Relaxed structures from a DFT study of C on O's site in SnO2 (P42/mnm)

They can include metastable forms, forms that only their symmetry keeps from distorting, and reference structures, such as a clean host or a free molecule. Many lattices were held, and may come from another functional. Learned potentials proposed many of the starting structures, and made any amorphous part.

A supercell with the defect (1 C, 79 O and 40 Sn atoms, charge +4), relaxed in r2SCAN:
120
Lattice="9.5191 -4.7596 -6.4013 -4.7596 -9.5191 6.4013 -9.5191 4.7596 -6.4013" pbc="T T T"
O 0.902 -0.941 -11.205
O 1.502 -3.324 -9.582
O -1.485 -1.431 -9.614
Sn -0.003 -0.023 -9.6
O -3.37 1.481 -9.643
O -0.882 -3.748 -8.075
Sn 2.489 -2.314 -8.102
O -3.799 -5.69 -7.995
O 3.912 -3.767 -8.004
Sn -2.381 -2.346 -8.002
O 0.92 -1.008 -7.961
O -5.693 0.897 -8.033
O -3.798 -0.907 -7.939
Sn -0.249 -4.789 -6.539
Sn 5.01 -4.714 -6.504
O -3.314 -8.095 -6.41
O -1.466 -6.31 -6.381
O 3.211 -5.823 -6.44
Sn -4.729 -4.767 -6.393
O -3.204 -3.373 -6.397
O 6.251 -3.21 -6.387
O -1.41 -1.505 -6.385
O -6.202 -1.436 -6.378
Sn -4.771 0.037 -6.389
O -8.065 1.435 -6.406
O -3.322 1.486 -6.399
O 1.644 -3.996 -6.09
C 2.471 -4.997 -5.501
O 3.485 -4.175 -4.903
O -5.669 -8.579 -4.79
O -0.915 -8.569 -4.805
O 3.867 -8.562 -4.812
Sn -2.441 -7.197 -4.782
Sn 7.151 -7.151 -4.803
Sn -7.076 -7.092 -4.783
O -3.835 -5.706 -4.779
O 5.658 -5.655 -4.823
O -0.821 -3.931 -4.818
O -5.642 -3.817 -4.791
Sn -7.101 -2.38 -4.793
Sn -2.397 -2.362 -4.801
O 0.858 -0.965 -4.824
O -8.568 -0.94 -4.795
O -3.844 -0.919 -4.805
O -5.695 0.952 -4.811
Sn -7.159 2.386 -4.831
Sn 2.419 -7.2 -4.693
Sn 2.322 -2.287 -4.727
O -1.437 -10.934 -3.276
Sn 0.004 -9.493 -3.205
Sn 4.8 -9.512 -3.186
O -3.297 -8.095 -3.161
O 1.388 -7.97 -3.155
O 6.206 -8.022 -3.194
O -6.22 -6.191 -3.165
O -1.39 -6.248 -3.227
Sn -9.507 -4.771 -3.203
Sn -4.755 -4.745 -3.185
O -3.24 -3.351 -3.213
O 1.443 -3.352 -3.21
O -8.065 -3.315 -3.228
O -10.979 -1.465 -3.195
O -1.414 -1.529 -3.208
O -6.241 -1.415 -3.169
Sn -9.504 -0.015 -3.242
Sn -4.768 0.042 -3.24
Sn -0.044 0.003 -3.194
O -3.296 1.49 -3.203
O 3.393 -6.284 -3.126
Sn 4.824 -4.832 -3.142
Sn -0.108 -4.68 -3.072
O -3.826 -0.945 -1.682
Sn 2.42 -11.834 -1.626
O 0.903 -10.439 -1.6
O -0.965 -8.653 -1.579
O -5.712 -8.624 -1.618
O 3.85 -8.603 -1.584
Sn -7.158 -7.141 -1.598
Sn -2.372 -7.148 -1.585
O -3.805 -5.662 -1.607
O 0.936 -5.66 -1.613
O -8.562 -5.633 -1.584
O -10.43 -3.841 -1.608
O -5.668 -3.753 -1.563
Sn -11.934 -2.445 -1.629
Sn -7.2 -2.394 -1.645
Sn -2.39 -2.389 -1.596
Sn 2.378 -2.394 -1.577
O -8.671 -0.954 -1.604
O 0.913 -0.945 -1.616
Sn 2.402 -7.137 -1.541
O -0.956 -3.823 -1.504
O -1.494 -11.111 0.038
O 3.323 -10.947 -0.002
Sn -4.789 -9.489 -0.008
Sn 0.012 -9.517 0.012
O -3.321 -8.063 0.001
O 1.452 -8.051 0.023
O -10.963 -6.217 -0.009
O -6.196 -6.217 -0.013
O -1.432 -6.242 0.004
Sn -4.741 -4.776 -0.001
Sn 0.021 -4.795 0.035
Sn -9.521 -4.744 0.006
O -3.339 -3.265 0.008
O -1.52 -1.406 -0.002
Sn -0.019 -0.007 -0.005
O -8.068 -3.149 0.055
O 0.914 -10.465 1.595
O -0.973 -8.663 1.601
O -5.71 -8.608 1.601
Sn -7.132 -7.113 1.593
Sn -2.383 -7.146 1.6
O -3.814 -5.663 1.604
O -8.538 -5.598 1.597
O -0.906 -3.829 1.598
O -1.406 -11.053 3.211
O -3.318 -8.103 3.173
O -6.195 -6.173 3.18
O -5.709 -8.593 4.801
